Relaxed structures: BiAsTe3

In BiAsTe3, every As atom was replaced by P, In or Sb. Each began in the structure of BiAsTe3, and the atoms and the lattice relaxed within its symmetry.

BiPTe3 (R3m), unstable to distortion according to a learned potential, relaxed in rVV10 (our DFT code):
{"group": "R3m", "cell": {"a": 4.255, "c": 29.96}, "sites": [["Bi", "3a", 0, 0, 0.0037], ["P", "3a", 0, 0, 0.2062], ["Te", "3a", 0, 0, 0.4001], ["Te", "3a", 0, 0, 0.5979], ["Te", "3a", 0, 0, 0.8254]]}

BiPTe3 (R3m), unstable to distortion according to a learned potential, relaxed in r2SCAN+D3(BJ) (our DFT code):
{"group": "R3m", "cell": {"a": 4.139, "c": 30.345}, "sites": [["Bi", "3a", 0, 0, 0.9981], ["P", "3a", 0, 0, 0.7914], ["Te", "3a", 0, 0, 0.1713], ["Te", "3a", 0, 0, 0.4026], ["Te", "3a", 0, 0, 0.6035]]}

BiInTe3 (R3m), relaxed in rVV10 (our DFT code):
{"group": "R3m", "cell": {"a": 4.436, "c": 30.22}, "sites": [["Bi", "3a", 0, 0, 0.994], ["In", "3a", 0, 0, 0.7947], ["Te", "3a", 0, 0, 0.1777], ["Te", "3a", 0, 0, 0.3978], ["Te", "3a", 0, 0, 0.6027]]}

BiSbTe3 (R3m), relaxed in HSE06+D3 (VASP):
{"group": "R3m", "cell": {"a": 4.32, "c": 30.89}, "sites": [["Bi", "3a", 0, 0, 0.0045], ["Sb", "3a", 0, 0, 0.2084], ["Te", "3a", 0, 0, 0.3941], ["Te", "3a", 0, 0, 0.6045], ["Te", "3a", 0, 0, 0.8217]]}

BiSbTe3 (R3m), relaxed in rVV10 (our DFT code):
{"group": "R3m", "cell": {"a": 4.441, "c": 30.854}, "sites": [["Bi", "3a", 0, 0, 0.9941], ["Sb", "3a", 0, 0, 0.7931], ["Te", "3a", 0, 0, 0.1812], ["Te", "3a", 0, 0, 0.395], ["Te", "3a", 0, 0, 0.6033]]}

BiSbTe3 (R3m), relaxed in r2SCAN+D3(BJ) (our DFT code):
{"group": "R3m", "cell": {"a": 4.334, "c": 31.223}, "sites": [["Bi", "3a", 0, 0, 0.0041], ["Sb", "3a", 0, 0, 0.2088], ["Te", "3a", 0, 0, 0.3934], ["Te", "3a", 0, 0, 0.6047], ["Te", "3a", 0, 0, 0.8222]]}

BiInTe3 (R3m), held on the lattice of BiAsTe3, relaxed in HSE06+D3 (VASP) (doubtful: two programs disagree under rVV10):
{"group": "R3m", "cell": {"a": 4.195, "c": 30.21}, "sites": [["Bi", "3a", 0, 0, 0.9947], ["In", "3a", 0, 0, 0.7937], ["Te", "3a", 0, 0, 0.177], ["Te", "3a", 0, 0, 0.3984], ["Te", "3a", 0, 0, 0.603]]}

BiInTe3 (R3m), held on the lattice of BiAsTe3, relaxed in rVV10 (our DFT code) (doubtful: two programs disagree under rVV10):
{"group": "R3m", "cell": {"a": 4.327, "c": 30.227}, "sites": [["Bi", "3a", 0, 0, 0.0063], ["In", "3a", 0, 0, 0.2054], ["Te", "3a", 0, 0, 0.3988], ["Te", "3a", 0, 0, 0.6016], ["Te", "3a", 0, 0, 0.8211]]}

BiInTe3 (R3m), held on the lattice of BiAsTe3, relaxed in r2SCAN+D3(BJ) (our DFT code) (doubtful: two programs disagree under rVV10):
{"group": "R3m", "cell": {"a": 4.213, "c": 30.563}, "sites": [["Bi", "3a", 0, 0, 0.005], ["In", "3a", 0, 0, 0.2067], ["Te", "3a", 0, 0, 0.3963], ["Te", "3a", 0, 0, 0.6015], ["Te", "3a", 0, 0, 0.8238]]}
